Relaxed structures from a DFT study of atomic Si adsorbed on Ru/Si-terminated CsCl-type RuSi(110)

They can include metastable forms and reference structures, such as a clean host or a free molecule. Learned potentials proposed many of the starting structures, and made any amorphous part.

A slab (Ru32Si33), relaxed in rev-vdW-DF2 with the first 32 atoms held:
65
Lattice="10.1525 0 0 -3.3842 9.5719 0 0 0 20" pbc="T T F"
Ru 0.846 1.196 6
Si 3.384 1.196 6
Ru 5.922 1.196 6
Si 8.46 1.196 6
Si 0 3.59 6
Ru 2.538 3.59 6
Si 5.076 3.59 6
Ru 7.614 3.59 6
Ru -0.846 5.982 6
Si 1.692 5.982 6
Ru 4.23 5.982 6
Si 6.768 5.982 6
Si -1.692 8.375 6
Ru 0.846 8.375 6
Si 3.384 8.375 6
Ru 5.922 8.375 6
Si 0 0 8.072
Ru 2.538 0 8.072
Si 5.076 0 8.072
Ru 7.614 0 8.072
Ru -0.846 2.393 8.072
Si 1.692 2.393 8.072
Ru 4.23 2.393 8.072
Si 6.768 2.393 8.072
Si -1.692 4.786 8.072
Ru 0.846 4.786 8.072
Si 3.384 4.786 8.072
Ru 5.922 4.786 8.072
Ru -2.538 7.179 8.072
Si 0 7.179 8.072
Ru 2.538 7.179 8.072
Si 5.076 7.179 8.072
Ru 0.842 1.199 10.087
Ru 5.926 1.194 10.087
Ru 2.535 3.592 10.087
Si 5.049 3.552 10.127
Ru 7.586 3.61 10.126
Ru -0.874 6.003 10.126
Ru 4.258 5.963 10.126
Si -1.666 8.413 10.128
Ru 0.85 8.373 10.087
Ru 5.95 8.356 10.126
Si 3.384 1.196 10.177
Si 8.46 1.197 10.184
Si 0.007 3.584 10.175
Si 1.692 5.982 10.184
Si 6.768 5.983 10.212
Si 3.377 8.38 10.175
Ru 7.603 0.007 12.123
Ru -0.835 2.385 12.123
Ru 4.236 2.401 12.114
Ru 0.857 4.777 12.123
Ru 2.527 7.187 12.123
Ru -0.853 9.563 12.114
Si -1.628 4.741 12.216
Ru 5.911 4.772 12.215
Ru -2.529 7.193 12.216
Si 5.012 7.224 12.216
Si -0.002 0.015 12.292
Si 5.07 0.004 12.287
Si 1.697 2.388 12.287
Si 6.769 2.377 12.292
Si 3.369 4.781 12.292
Si 0.015 7.183 12.292
Si 6.771 5.979 14.026

A slab (Ru32Si33), relaxed in rev-vdW-DF2 with the first 32 atoms held:
65
Lattice="10.1525 0 0 -3.3842 9.5719 0 0 0 20" pbc="T T F"
Ru 0.846 1.196 6
Si 3.384 1.196 6
Ru 5.922 1.196 6
Si 8.46 1.196 6
Si 0 3.59 6
Ru 2.538 3.59 6
Si 5.076 3.59 6
Ru 7.614 3.59 6
Ru -0.846 5.982 6
Si 1.692 5.982 6
Ru 4.23 5.982 6
Si 6.768 5.982 6
Si -1.692 8.375 6
Ru 0.846 8.375 6
Si 3.384 8.375 6
Ru 5.922 8.375 6
Si 0 0 8.072
Ru 2.538 0 8.072
Si 5.076 0 8.072
Ru 7.614 0 8.072
Ru -0.846 2.393 8.072
Si 1.692 2.393 8.072
Ru 4.23 2.393 8.072
Si 6.768 2.393 8.072
Si -1.692 4.786 8.072
Ru 0.846 4.786 8.072
Si 3.384 4.786 8.072
Ru 5.922 4.786 8.072
Ru -2.538 7.179 8.072
Si 0 7.179 8.072
Ru 2.538 7.179 8.072
Si 5.076 7.179 8.072
Ru 0.853 1.205 10.089
Ru 5.941 1.183 10.113
Ru 2.538 3.59 10.091
Ru 7.615 3.589 10.093
Ru -0.865 5.996 10.113
Ru 4.224 5.973 10.089
Ru 0.846 8.376 10.092
Ru 5.922 8.376 10.112
Si 3.391 1.198 10.177
Si 8.455 1.201 10.195
Si -0.001 3.597 10.177
Si 5.077 3.582 10.177
Si 1.685 5.981 10.177
Si 6.774 5.978 10.195
Si -1.686 8.371 10.195
Si 3.378 8.38 10.195
Ru 2.567 0.013 12.127
Ru -0.842 2.423 12.127
Ru 4.235 2.389 12.124
Ru 0.841 4.789 12.124
Ru 5.92 4.754 12.127
Ru 2.511 7.164 12.127
Si 0.097 0.135 12.169
Si 4.981 7.042 12.169
Ru 7.558 7.218 12.192
Ru 4.286 9.532 12.192
Si 5.128 0.014 12.271
Si 6.772 2.34 12.271
Si 1.717 2.426 12.303
Si -1.694 4.838 12.272
Si 3.361 4.752 12.303
Si -0.05 7.163 12.272
Si 5.92 8.377 13.945
